Relaxed surfaces of CaAg4Al8 (I4/mmm)

Miller indices refer to the conventional cell with roughly a = 9.2 Å, c = 5.4 Å. A slab's termination, or an adsorbate's site, needn't be the most stable one. Unless it was free, the lattice is the bulk crystal's, which may come from another functional.

A (101) slab (12 Ag, 24 Al and 3 Ca atoms), relaxed in r2SCAN with the first 15 atoms held:
39
Lattice="7.0236 0 0 1.0584 6.9434 0 0 0 28.7337" pbc="T T F"
Al 5.72 4.915 11.854
Al 2.113 1.816 12.195
Al 4.662 0.608 12.878
Ag 6.494 2.562 12.878
Al 1.303 4.517 12.878
Ag 3.512 6.034 12.878
Al 3.852 3.309 13.56
Al 0.245 0.21 13.901
Al 2.793 0.641 15.22
Ag 5.436 1.653 15.22
Al 1.055 2.665 15.22
Ag 2.453 5.125 15.22
Ca 5.965 5.125 15.22
Al 3.604 3.096 16.539
Al 8.079 6.94 16.88
Al 4.082 3.507 7.94
Ag 4.664 0.85 8.142
Al 6.645 2.525 8.13
Ag 1.543 4.483 8.142
Al 3.497 6.189 8.13
Al 5.988 5.144 8.804
Al 2.218 1.905 9.015
Ca 0.013 0.012 10.481
Ag 3.521 0.034 10.537
Al 4.908 2.473 10.528
Ag 0.565 3.475 10.537
Al 3.184 4.479 10.528
Ag 4.368 0.709 17.544
Ag 1.359 4.211 17.544
Al 6.202 2.724 17.599
Al 3.628 5.72 17.599
Al 1.739 1.494 18.173
Al 6.212 5.337 18.733
Al 6.005 0.897 19.788
Al 1.791 5.801 19.788
Ca 3.823 3.284 19.893
Ag 7.384 3.332 20.022
Ag 4.406 6.798 20.022
Al 1.398 1.201 20.984

A (101) slab (12 Ag, 24 Al and 3 Ca atoms), relaxed in r2SCAN with the first 13 atoms held:
39
Lattice="7.0236 0 0 1.0584 6.9434 0 0 0 27.7556" pbc="T T F"
Al 2.793 0.641 12.195
Ag 5.436 1.653 12.195
Al 1.055 2.665 12.195
Ag 2.453 5.125 12.195
Ca 5.965 5.125 12.195
Al 3.604 3.096 13.514
Al 8.079 6.94 13.855
Ag 4.378 0.744 14.537
Al 6.21 2.699 14.537
Ag 1.395 4.215 14.537
Al 3.604 5.732 14.537
Al 1.735 1.491 15.22
Al 6.21 5.335 15.561
Ag 3.532 0.056 7.423
Ag 0.588 3.483 7.423
Ca 8.05 6.916 7.513
Al 4.876 2.409 7.589
Al 3.116 4.457 7.589
Al 5.702 4.899 8.62
Al 2.175 1.869 8.939
Al 4.677 0.621 9.816
Al 1.319 4.53 9.816
Ag 6.552 2.602 9.87
Ag 3.56 6.085 9.87
Al 3.907 3.356 10.332
Al 0.273 0.235 10.856
Ca 3.868 3.323 16.733
Al 5.993 0.871 16.823
Al 1.765 5.793 16.823
Ag 7.418 3.26 16.909
Ag 4.341 6.842 16.909
Al 1.826 1.569 18.59
Al 5.884 5.055 18.585
Al 4.309 0.765 19.316
Al 1.406 4.144 19.316
Al 7.892 6.78 19.28
Ag 6.308 2.461 19.351
Ag 3.383 5.865 19.351
Al 3.885 3.338 19.929

A (100) slab (12 Ag, 24 Al and 3 Ca atoms), relaxed in r2SCAN with the first 13 atoms held:
39
Lattice="5.4531 0 0 0 9.154 0 0 0 27.417" pbc="T T F"
Al 2.727 1.334 12.087
Al 0 2.577 12.087
Ca 2.727 4.577 12.087
Al 0 6.577 12.087
Al 2.727 7.82 12.087
Al 0 0 13.421
Al 0 4.577 14.087
Ag 1.363 2.288 14.375
Ag 4.09 2.288 14.375
Ag 1.363 6.865 14.375
Ag 4.09 6.865 14.375
Al 2.727 0 14.664
Al 2.727 4.577 15.33
Al 2.727 2.147 7.373
Al 2.727 7.007 7.373
Ca 0 0 7.47
Al 0 3.253 7.497
Al 0 5.901 7.497
Al 2.727 4.577 8.685
Al 2.727 0 9.35
Ag 1.37 2.279 9.838
Ag 4.083 2.279 9.838
Ag 1.37 6.875 9.838
Ag 4.083 6.875 9.838
Al 0 4.577 10.036
Al 0 0 10.746
Ca 0 0 16.524
Al 0 3.24 16.634
Al 0 5.914 16.634
Al 2.727 1.998 16.688
Al 2.727 7.156 16.688
Al 2.727 4.577 18.161
Al 2.727 0 18.777
Ag 1.337 2.25 18.92
Ag 4.117 2.25 18.92
Ag 1.337 6.904 18.92
Ag 4.117 6.904 18.92
Al 0 4.577 19.072
Al 0 0 19.65

A (211) slab (16 Ag, 32 Al and 4 Ca atoms), relaxed in r2SCAN with the first 20 atoms held:
52
Lattice="7.0236 0 0 -3.1753 9.9359 0 0 0 27.9098" pbc="T T F"
Al -0.004 5.982 11.738
Al -1.062 9.117 11.944
Al 4.662 0.569 11.976
Al 0.245 1.402 12.691
Ag 1.395 3.813 12.898
Ca 4.907 3.813 12.898
Ag 3.319 8.781 12.898
Al 2.545 6.224 13.104
Al -1.872 7.057 13.82
Al 0.677 8.444 13.852
Al 2.793 1.643 14.058
Ag 5.436 0.751 14.535
Ag 0.336 5.719 14.535
Al -2.12 9.795 15.012
Al -0.004 2.994 15.218
Al 2.545 4.381 15.25
Al 5.152 5.214 15.965
Ag 4.378 2.658 16.172
Ag -0.722 7.625 16.172
Ca 2.79 7.625 16.172
Al 3.939 4.03 7.736
Ag -0.438 2.894 7.992
Al 1.288 4.971 8.347
Ag 1.378 7.637 8.283
Al 2.091 2.253 8.521
Al 3.626 6.566 8.611
Al -0.92 7.592 9.457
Ag 0.249 9.917 9.472
Ca 3.816 9.886 9.541
Ag -1.406 4.974 9.636
Al 4.695 2.314 9.741
Al 2.894 4.467 10.443
Al 0.304 3.235 10.539
Al 1.654 7.874 10.908
Ag 2.499 1.856 11.314
Ag 4.321 6.769 11.292
Al 3.602 0.087 16.443
Al 6.252 0.943 17.128
Al 1.732 2.333 17.171
Al 0.677 5.451 17.342
Ag 3.274 4.645 17.745
Ag -1.758 9.537 17.94
Al -1.084 3.696 18.297
Al -2.17 6.911 18.567
Al 0.412 8.141 18.64
Al 2.963 9.137 19.325
Ca 3.843 1.515 19.477
Ag 0.243 1.668 19.477
Ag 2.302 6.571 19.524
Al 1.649 3.874 19.819
Al -0.273 5.738 20.049
Al 4.292 4.753 20.31

A (112) slab (20 Ag, 40 Al and 5 Ca atoms), relaxed in r2SCAN with the first 24 atoms held:
65
Lattice="7.0236 0 0 0 12.9456 0 0 0 27.5837" pbc="T T F"
Al 4.91 2.293 11.645
Al 4.91 10.652 11.645
Al 5.72 5.059 11.987
Al 5.72 7.887 11.987
Ca 0 0 12.535
Ag 3.512 0 12.535
Ag 3.512 6.473 12.535
Al 1.303 5.059 13.084
Al 1.303 7.887 13.084
Al 2.113 2.293 13.426
Al 2.113 10.652 13.426
Ag 6.494 3.236 13.792
Ag 6.494 9.709 13.792
Al 3.852 4.18 14.158
Al 3.852 8.766 14.158
Al 4.662 1.414 14.499
Al 4.662 11.532 14.499
Ag 2.453 0 15.048
Ag 2.453 6.473 15.048
Ca 5.965 6.473 15.048
Al 0.245 1.414 15.597
Al 0.245 11.532 15.597
Al 1.055 4.18 15.938
Al 1.055 8.766 15.938
Ag 5.2 0 7.504
Ca 2.044 0 7.573
Al 3.49 5.006 8.21
Al 3.49 7.939 8.21
Al 4.112 2.302 8.425
Al 4.112 10.644 8.425
Ag 1.559 3.332 8.67
Ag 1.559 9.614 8.67
Al 6.727 1.456 9.246
Al 5.917 4.109 9.245
Al 5.917 8.836 9.245
Al 6.727 11.489 9.246
Ag 4.859 6.473 9.914
Ca 1.102 6.473 9.975
Ag 4.704 0 10.193
Al 2.352 1.407 10.497
Al 2.352 11.539 10.497
Al 3.164 4.179 10.927
Al 3.164 8.767 10.927
Ag 0.538 3.156 11.28
Ag 0.538 9.79 11.28
Ag 5.449 3.234 16.333
Ag 5.449 9.712 16.333
Al 2.791 2.302 16.684
Al 2.791 10.644 16.684
Al 3.715 5.095 17.078
Al 3.715 7.85 17.078
Ag 1.423 0 17.503
Ca 4.875 0 17.601
Ag 1.396 6.473 17.707
Al 6.294 5.019 18.265
Al 6.294 7.927 18.265
Al 6.98 2.29 18.531
Al 6.98 10.656 18.531
Al 1.896 4.066 18.781
Al 1.896 8.88 18.781
Ag 4.424 3.109 18.94
Ag 4.424 9.836 18.94
Al 2.448 1.5 19.516
Al 2.448 11.446 19.516
Ag 0.203 0 19.926

A (111) slab (20 Ag, 40 Al and 5 Ca atoms), relaxed in r2SCAN with the first 26 atoms held:
65
Lattice="10.6551 0 0 -2.7908 10.2831 0 0 0 24.8383" pbc="T T F"
Al 0.323 1.533 10.506
Al 6.469 9.57 10.506
Ag -0.127 4.172 10.638
Ag 5.201 4.172 10.638
Ag -1.522 9.313 10.638
Ag 3.805 9.313 10.638
Al -0.577 6.81 10.769
Al 1.141 9.056 10.769
Al 2.537 3.322 11.073
Al 5.323 6.965 11.073
Ca 7.864 2.134 11.68
Al 2.537 0.947 12.288
Al 7.615 7.587 12.288
Al 1.141 5.496 12.592
Al 2.859 7.742 12.592
Ag 5.201 0.097 12.723
Ag 10.528 0.097 12.723
Ag 3.805 5.239 12.723
Ag 9.133 5.239 12.723
Al 4.751 2.735 12.855
Al 6.469 4.982 12.855
Al -0.005 2.891 13.158
Al 5.073 9.531 13.158
Ca -0.254 8.343 13.766
Al 2.287 3.513 14.373
Al 5.073 7.156 14.373
Ca 10.591 0.049 7.641
Al -0.581 5.582 8.264
Al 2.325 9.382 8.264
Ag 1.321 3.007 8.441
Al 3.91 3.322 8.429
Al 5.682 5.639 8.429
Ag -0.072 8.204 8.381
Ag 5.308 8.221 8.441
Al 7.503 0.565 8.525
Al 9.284 2.894 8.525
Ag 6.656 3.058 8.552
Al 2.798 0.719 8.906
Al 7.903 7.395 8.906
Ca 2.514 6.226 9.504
Al 5.12 1.364 10.061
Al 7.889 4.985 10.061
Al 6.488 1.418 14.666
Al 8.195 3.65 14.666
Ag 3.78 1.208 14.807
Ag 2.364 6.341 14.771
Ag 7.688 6.319 14.807
Ag 9.136 1.162 14.932
Al 1.147 0.898 15.059
Al 7.298 8.941 15.059
Al -0.284 5.48 15.331
Al 2.502 9.122 15.331
Ca 5.079 4.264 15.972
Al -0.269 3.057 16.529
Al 4.844 9.742 16.529
Ag 0.944 7.427 16.874
Al -1.659 7.581 16.881
Al 0.113 9.898 16.881
Ag 2.392 2.304 16.999
Ag 7.577 2.354 17.024
Al 1.882 4.848 16.997
Al 3.679 7.197 16.997
Ag 6.267 7.371 16.999
Al 5.286 1.035 17.19
Al 8.25 4.911 17.19

A (111) slab (40 Ag, 80 Al and 10 Ca atoms), relaxed in r2SCAN:
130
Lattice="10.6551 0 0 -5.0735 20.5663 0 0 0 25.446" pbc="T T F"
Ca 0.031 0.03 7.625
Al 0.787 5.678 8.23
Al 8.295 9.433 8.26
Al 3.284 15.791 8.276
Al 0.403 19.597 8.25
Al 4.961 5.607 8.441
Ag -0.065 8.161 8.402
Ag 5.498 8.159 8.445
Ag 1.458 13.491 8.41
Al -1.141 13.585 8.433
Al -2.913 15.898 8.444
Ag 2.825 18.421 8.352
Ag -2.537 18.49 8.377
Al 3.101 0.564 8.543
Ag 9.265 2.836 8.459
Al 1.322 2.928 8.484
Al 6.696 3.295 8.484
Ag 6.785 13.335 8.545
Ag 3.944 3.055 8.586
Al 5.946 10.87 8.559
Al 4.179 13.156 8.558
Al 7.752 0.628 8.798
Al 2.843 7.446 8.938
Al 0.005 11.048 8.889
Al 5.51 17.643 8.864
Ca 8.155 6.213 9.468
Ca 0.249 16.501 9.496
Al 5.474 1.303 10.027
Al 2.779 5.005 10.14
Al -2.317 11.651 10.123
Al 5.523 15.259 10.066
Al 4.196 9.598 10.342
Al 2.455 11.818 10.317
Al -0.281 1.56 10.541
Ag 0.066 4.21 10.534
Ag 1.524 9.329 10.45
Al -3.679 19.844 10.501
Ag -1.073 19.519 10.614
Ag 4.285 19.606 10.556
Ag 5.378 4.11 10.711
Ag 6.811 9.314 10.662
Ag -2.485 14.398 10.695
Ag 2.891 14.382 10.681
Al 0.597 6.853 10.778
Al -1.132 9.074 10.78
Al 3.343 17.092 10.766
Al 1.65 19.316 10.763
Al 8.118 3.356 11.049
Al 5.332 6.94 11.025
Al 0.219 13.611 11.006
Al -2.541 17.208 11.001
Ca 2.787 2.124 11.714
Ca 5.573 12.415 11.71
Al 0.258 11.225 12.199
Al 5.816 17.866 12.212
Al 8.161 0.967 12.284
Al 3.049 7.613 12.254
Al -1.126 5.466 12.557
Al 7.758 7.763 12.581
Ag 2.913 10.409 12.645
Al 1.655 15.734 12.586
Al -0.106 18.052 12.585
Ag 5.448 0.122 12.664
Ag 1.522 5.239 12.723
Ag 6.85 5.239 12.723
Ag -1.014 15.522 12.723
Ag 4.313 15.522 12.723
Ag 0.132 0.068 12.801
Ag -2.403 10.355 12.782
Al 5.942 2.714 12.865
Al 4.171 5.012 12.89
Al -1.923 12.991 12.861
Al -3.683 15.31 12.86
Al -0.004 2.864 13.192
Al 5.539 9.51 13.162
Al 2.811 13.177 13.234
Al -2.287 19.819 13.247
Ca 0.258 8.353 13.732
Ca 3.053 18.629 13.736
Al 8.368 3.538 14.421
Al 5.582 7.122 14.397
Al 0.512 13.836 14.445
Al -2.248 17.433 14.44
Al 4.177 1.403 14.666
Al 2.448 3.624 14.668
Ag 8.322 6.367 14.735
Al 6.977 11.728 14.683
Al 5.283 13.952 14.68
Ag 6.889 1.163 14.784
Ag -0.956 11.525 14.832
Ag 0.456 16.646 14.751
Ag 5.735 16.662 14.765
Ag 2.979 6.267 14.912
Al 3.326 8.917 14.905
Al 1.65 11.2 14.945
Ag 4.341 11.438 14.89
Ag 1.52 1.149 14.996
Al 9.504 0.879 15.104
Al -4.483 19.225 15.129
Al 0.266 5.473 15.306
Al 0.288 19.392 15.323
Al 8.226 9.174 15.419
Al 3.104 15.785 15.38
Ca -2.277 14.543 15.95
Ca 5.545 4.265 15.978
Al 0.202 3.031 16.508
Al 5.948 9.849 16.648
Al 3.116 13.4 16.582
Al -2.033 19.996 16.557
Ag -0.9 7.423 16.86
Al -0.056 9.914 16.903
Ag 1.841 17.709 16.901
Al 4.448 17.887 16.888
Al 2.68 20.173 16.887
Ag 3.11 2.317 17.045
Ag 8.202 2.318 17.001
Al 8.739 4.87 17.005
Al 7.004 7.182 16.962
Al 1.722 7.549 16.962
Ag 4.435 7.641 16.987
Al 0.885 15.146 17.002
Al -0.887 17.459 17.013
Ag -3.487 17.553 17.036
Ag 0.509 12.554 17.069
Ag 5.801 12.622 17.094
Al 5.405 1.045 17.186
Al 2.258 4.799 17.216
Al -2.432 11.446 17.196
Al 5.342 15.252 17.17
Ca 3.014 10.447 17.821

A (321) slab (40 Ag, 80 Al and 10 Ca atoms), relaxed in r2SCAN:
130
Lattice="14.0473 0 0 1.7314 14.133 0 0 0 26.5281" pbc="T T F"
Ag 3.574 2.538 7.861
Ag 3.906 9.733 7.991
Al 7.775 12.902 8.186
Al 5.839 1.539 8.291
Al 3.863 7.234 8.284
Al 14.611 13.164 8.271
Al 12.685 1.721 8.355
Al 10.798 7.53 8.401
Ca 6.055 4.962 8.513
Ca 13.005 5.187 8.545
Al 8.465 10.125 8.542
Al 1.32 10.298 8.461
Ag 2.551 5.034 8.623
Ag 3.253 12.236 8.603
Al 5.166 14.12 8.554
Al 6.173 8.594 8.653
Al 13.15 8.719 8.743
Ag 10.385 11.921 8.74
Al 10.293 0.321 8.8
Al 1.189 2.811 8.847
Ag 9.716 5.044 8.772
Al 8.477 2.736 8.907
Al 5.866 11.402 9.24
Al 12.925 11.455 9.364
Ag 1.407 7.473 9.517
Ag 8.431 7.483 9.527
Ag 7.693 0.257 9.735
Ag 0.599 0.351 9.846
Al 10.982 3.053 10.03
Al 3.845 3.384 10.347
Al 8.5 12.003 10.74
Al 1.478 12.063 10.72
Al 4.994 0.123 10.752
Al 3.508 6.278 10.803
Al 11.977 0.199 10.855
Ag 6.544 2.493 10.894
Ag 13.546 2.581 10.943
Al 10.539 6.375 10.875
Al 1.024 4.946 10.982
Al 8.051 5.008 11.022
Ca 3.771 9.644 11.019
Ag 7.315 9.575 11.039
Ag 14.424 9.602 11.047
Ca 10.817 9.654 11.009
Al 6.141 7.229 11.096
Al 4.157 13.033 11.058
Al 11.165 12.977 11.13
Al 13.236 7.261 11.194
Al 9.184 1.753 11.54
Al 2.103 1.842 11.572
Ag 5.48 4.819 12.023
Ag 12.42 4.839 12.038
Ag 6.242 11.808 12.22
Ag 13.311 11.847 12.224
Al 1.744 7.787 12.604
Al 8.753 7.835 12.641
Al 4.686 2.37 12.809
Al 11.692 2.384 12.819
Al 2.79 4.748 13.056
Al 9.789 4.869 13.105
Ag 3.518 0.006 13.223
Ag 4.345 7.04 13.23
Al 1.466 10.716 13.199
Al 8.449 10.728 13.217
Ca 0 0 13.264
Ca 7.024 0 13.264
Al 7.329 3.405 13.311
Al 14.312 3.417 13.329
Ag 11.434 7.093 13.298
Ag 12.261 14.127 13.305
Al 5.99 9.264 13.423
Al 12.988 9.385 13.472
Al 4.087 11.749 13.709
Al 11.093 11.763 13.719
Al 7.026 6.298 13.887
Al 14.035 6.346 13.924
Ag 2.468 2.286 14.304
Ag 9.537 2.325 14.308
Ag 3.359 9.294 14.49
Ag 10.299 9.314 14.505
Al 13.676 12.291 14.956
Al 6.595 12.38 14.988
Al 2.543 6.872 15.334
Al 4.613 1.156 15.398
Al 9.638 6.904 15.432
Al 11.621 1.1 15.47
Ag 1.355 4.531 15.481
Ca 4.962 4.479 15.519
Ca 12.008 4.489 15.509
Ag 8.464 4.558 15.489
Al 7.727 9.125 15.506
Al 14.755 9.187 15.546
Ag 2.232 11.552 15.585
Ag 9.235 11.64 15.634
Al 5.239 7.758 15.653
Al 12.271 7.855 15.725
Al 3.802 13.935 15.673
Al 0.254 2.07 15.808
Al 7.279 2.13 15.788
Al 10.785 14.01 15.776
Al 11.934 10.749 16.181
Al 4.797 11.08 16.498
Ag 15.18 13.782 16.683
Ag 8.086 13.876 16.793
Ag 7.347 6.65 17.001
Ag 14.372 6.66 17.011
Al 2.854 2.678 17.164
Al 9.912 2.731 17.288
Al 7.302 11.397 17.621
Al 14.59 11.322 17.681
Al 5.486 13.812 17.728
Ag 5.394 2.212 17.788
Al 2.629 5.414 17.785
Ag 6.062 9.089 17.756
Ag 12.526 1.897 17.925
Al 9.606 5.539 17.875
Ag 13.227 9.099 17.905
Al 10.613 0.013 17.974
Al 7.314 4.008 17.986
Ca 2.774 8.946 17.983
Ca 9.723 9.171 18.015
Al 14.459 3.835 18.067
Al 4.981 6.603 18.127
Al 11.916 6.899 18.244
Al 3.093 12.412 18.173
Al 9.94 12.594 18.237
Al 1.168 0.969 18.257
Al 8.003 1.231 18.342
Ag 11.873 4.4 18.537
Ag 12.205 11.596 18.668
